Relaxed surfaces of B12C2Si (Cm)

Miller indices refer to the conventional cell with roughly a = 8.9 Å, b = 5.7 Å, c = 5.3 Å, beta = 120.4°. A slab's termination, or an adsorbate's site, needn't be the most stable one. Unless it was free, the lattice is the bulk crystal's, which may come from another functional.

A (11-1) slab (36 B, 6 C and 3 Si atoms), relaxed in r2SCAN with the first 15 atoms held:
45
Lattice="5.3036 0 0 -0.0181 5.5927 0 0 0 24.4099" pbc="T T F"
B 2.161 2.781 10.705
B 3.806 1.875 10.879
B 3.741 3.656 10.892
C 1.541 5.571 11.233
B 2.34 1.316 11.609
B 2.208 4.221 11.733
B 4.719 2.732 12.148
B 1.227 2.761 12.236
Si 0.564 0.673 12.52
B 3.748 4.21 12.643
B 3.699 1.327 12.681
C 4.368 5.563 13.156
B 2.172 1.867 13.45
B 2.185 3.668 13.461
B 3.743 2.77 13.704
B 4.634 5.553 7.128
B 0.761 0.936 7.188
Si 1.81 2.758 7.16
B 0.747 4.576 7.195
C 3.606 2.756 7.592
B 4.396 1.437 7.959
B 4.387 4.077 7.964
B 1.686 5.553 8.403
B 3.439 5.551 8.431
B 0.701 1.4 8.9
B 0.682 4.115 8.911
C 1.411 2.761 9.286
B 4.472 0.868 9.685
B 4.446 4.641 9.696
B 0.689 5.555 9.905
B 5.17 5.531 14.526
B 1.452 0.83 14.683
B 1.465 4.61 14.699
C 4.496 2.74 15.122
B 5.224 1.391 15.498
B 5.228 4.089 15.489
B 2.459 5.538 15.947
B 4.205 5.541 16.016
B 1.525 1.435 16.421
B 1.518 4.067 16.436
C 2.298 2.749 16.804
B 5.178 0.927 17.204
Si 4.096 2.748 17.215
B 5.16 4.57 17.202
B 1.268 5.55 17.259

A (010) slab (48 B, 8 C and 4 Si atoms), relaxed in r2SCAN:
60
Lattice="5.276 0 0 -0.5973 7.6719 0 0 0 25.069" pbc="T T F"
B 4.635 7.347 7.186
B 0.545 1.265 7.402
B 3.706 6.032 7.619
Si 0.201 3.19 7.707
B 2.818 4.5 7.745
B 1.654 0.062 8.134
B 2.893 7.539 8.107
C 3.703 3.111 8.21
C 1.193 4.693 8.16
B 0.184 6.062 8.277
B 4.28 1.519 8.356
B 0.808 1.312 9.182
B 3.932 6.42 9.323
B 3.143 3.401 9.704
B 1.589 4.274 9.684
B 0.207 7.21 9.733
B 4.566 0.574 9.775
B 1.56 2.568 10.188
B 3.126 5.111 10.301
C 3.912 0.976 11.137
B 3.114 2.322 11.142
B 0.566 3.764 11.095
B 4.11 3.861 11.137
B 1.438 5.262 11.111
C 0.854 6.743 11.111
Si 2.613 7.025 11.143
B 1.541 2.588 12.031
B 3.153 5.092 12.057
B 4.562 0.479 12.51
B 0.198 7.21 12.482
B 3.135 3.374 12.587
B 1.625 4.315 12.559
B 0.814 1.256 13.012
B 3.881 6.424 13.038
B 1.771 0.025 13.932
Si 0.274 3.189 13.926
C 0.976 4.812 13.932
B 0.178 6.158 13.927
B 4.374 1.426 13.958
C 3.791 2.907 13.959
B 2.905 7.6 13.974
B 0.787 1.275 14.768
B 3.9 6.404 14.881
B 3.144 3.374 15.336
B 1.629 4.41 15.294
B 4.526 0.438 15.385
B 0.206 7.237 15.365
B 1.593 2.584 15.746
B 3.148 5.148 15.887
B 1.343 5.355 16.713
B 3.121 2.226 16.792
C 4.129 0.857 16.909
B 3.993 3.898 16.935
C 0.766 6.947 16.859
B 0.554 3.703 16.962
B 0.478 0.664 17.324
B 1.367 2.196 17.45
Si 2.54 7.026 17.362
B 2.884 5.101 17.667
B 2.296 3.511 17.883

A (31-1) slab (96 B, 16 C and 8 Si atoms), relaxed in r2SCAN with the first 48 atoms held:
120
Lattice="5.5928 0 0 -0.1386 15.4394 0 0 0 24.2874" pbc="T T F"
C 2.796 1.095 10.244
C 2.727 8.814 10.244
C -0.027 3.023 10.252
C -0.096 10.743 10.252
B 4.633 6.496 10.619
B 4.564 14.216 10.619
B 2.757 3.995 10.661
B 0.821 6.504 10.679
B 2.688 11.714 10.661
B 0.752 14.224 10.679
B 1.445 0.53 10.822
B 1.375 8.249 10.822
B 4.155 0.562 10.883
B 0.005 1.586 10.923
B 4.085 8.282 10.883
B -0.064 9.306 10.923
Si 0.672 4.22 11.352
Si 0.602 11.939 11.352
B 4.078 7.097 12.144
B 4.009 14.816 12.144
B -0.049 6.181 12.24
B -0.118 13.901 12.24
B 1.391 7.21 12.277
B 1.322 14.93 12.277
B 0.907 1.21 12.451
B 4.7 1.197 12.469
B 2.734 3.75 12.458
B 0.838 8.929 12.451
B 4.631 8.917 12.469
B 2.664 11.47 12.458
C -0.027 4.725 12.886
C 2.743 6.654 12.893
C -0.096 12.445 12.886
C 2.674 14.374 12.893
B 1.88 2.407 13.26
B 3.661 2.415 13.321
B -0.065 7.625 13.303
B 1.81 10.127 13.26
B 3.592 10.135 13.321
B -0.135 15.345 13.303
B 1.332 4.193 13.524
B 4.215 4.16 13.463
B 1.263 11.913 13.524
B 4.146 11.88 13.463
B 2.775 5.217 13.565
B 2.706 12.937 13.565
Si 3.511 0.131 13.994
Si 3.442 7.85 13.994
B 4.193 0.004 7.121
B 1.266 15.432 7.118
B 1.278 7.854 7.156
B 5.456 14.366 7.224
B 0.891 1.574 7.318
B 0.766 9.428 7.297
B 4.69 1.598 7.354
B 0.171 6.59 7.355
C 2.662 14.764 7.438
B 2.748 4.162 7.495
B 4.761 9.558 7.521
B 2.686 11.926 7.488
C 5.531 5.235 7.662
C 2.468 7.093 7.651
C 5.463 12.984 7.67
B 1.832 2.865 7.991
B 1.777 10.604 7.968
B 3.743 2.901 8.082
B 3.595 10.628 8.073
B 0.001 0.257 8.24
B 1.246 4.611 8.199
B 4.206 4.669 8.213
B 5.479 8.147 8.175
B 1.201 12.36 8.171
B 4.145 12.385 8.227
B 2.7 5.696 8.275
B 2.67 13.42 8.262
Si 2.816 0.927 8.35
Si 3.45 8.293 8.555
B 1.304 3.476 9.525
B 1.232 11.204 9.506
B 2.69 10.262 9.617
B 2.793 2.567 9.707
B 4.224 3.598 9.678
B 4.143 11.3 9.669
B 1.823 5.284 9.828
B 3.65 5.323 9.827
B 1.759 13.022 9.806
B 3.582 13.045 9.824
B 5.583 0.102 9.884
B 5.494 7.834 9.871
B 1.309 3.041 14.835
B 1.227 10.768 14.831
B 2.779 2.068 14.891
B 5.43 7.33 14.921
B 2.697 9.826 14.938
B 4.214 3.132 14.972
B 4.148 10.854 14.982
B 1.795 12.601 15.019
B 5.397 15.081 15.01
B 3.656 4.835 15.119
B 1.859 4.859 15.06
B 3.606 12.552 15.089
C 5.568 2.577 15.629
C 2.705 8.354 15.585
C 2.793 0.599 15.668
C -0.085 10.371 15.686
B 0.74 6.024 15.818
B 4.594 6.089 15.818
B 2.627 11.322 15.844
B 0.731 13.746 15.845
B 0.099 1.076 15.918
B 2.724 3.535 15.853
B 1.324 7.716 15.91
B 4.536 13.742 15.866
B 3.998 15.346 16.007
B 1.283 15.39 15.988
B 4.098 7.781 16.085
B -0.066 8.797 16.073
Si 0.808 11.788 16.693
Si 0.959 3.813 16.806
B -0.057 7.253 16.775

A (20-1) slab (36 B, 6 C and 3 Si atoms), relaxed in r2SCAN with the first 15 atoms held:
45
Lattice="5.5928 0 0 -2.7532 4.8682 0 0 0 25.3998" pbc="T T F"
C 2.813 1.621 11.049
B 1.462 2.41 11.228
B 2.791 0.048 11.297
B 4.172 2.415 11.297
B -1.428 4.095 11.713
B 0.022 1.577 11.887
B 1.478 4.072 11.887
C 5.583 0.006 12.103
B -0.876 2.743 12.974
B 0.925 2.723 12.966
B 0.021 4.28 12.974
Si -2.064 4.466 13.676
B 1.897 2.156 14.296
B 2.751 0.592 14.35
B 3.678 2.182 14.35
C 0.052 3.232 6.895
B 0.047 1.736 7.184
B 1.352 3.973 7.184
B -1.234 3.982 7.259
B 4.201 0.812 7.544
B 1.46 0.834 7.764
C 2.802 1.628 7.802
B 2.832 3.187 7.764
B -0.006 1.064 8.804
B -1.842 4.337 8.837
B 1.911 4.35 8.804
Si 3.512 1.214 9.441
B -0.868 3.768 10.135
B -0.019 2.207 10.179
B 0.909 3.798 10.179
C 5.581 0.007 15.232
B 4.233 0.793 15.396
B 1.348 0.803 15.472
B 2.804 3.3 15.472
B 1.339 2.481 15.957
B -1.331 2.46 16.072
B 0.043 4.816 16.072
C 0.012 3.255 16.401
B 1.905 1.098 17.13
B 3.642 1.138 17.111
B 2.822 2.669 17.13
Si 0.784 2.805 18.047
B 4.69 0.526 18.174
B 0.73 0.551 18.241
B 2.719 3.962 18.241
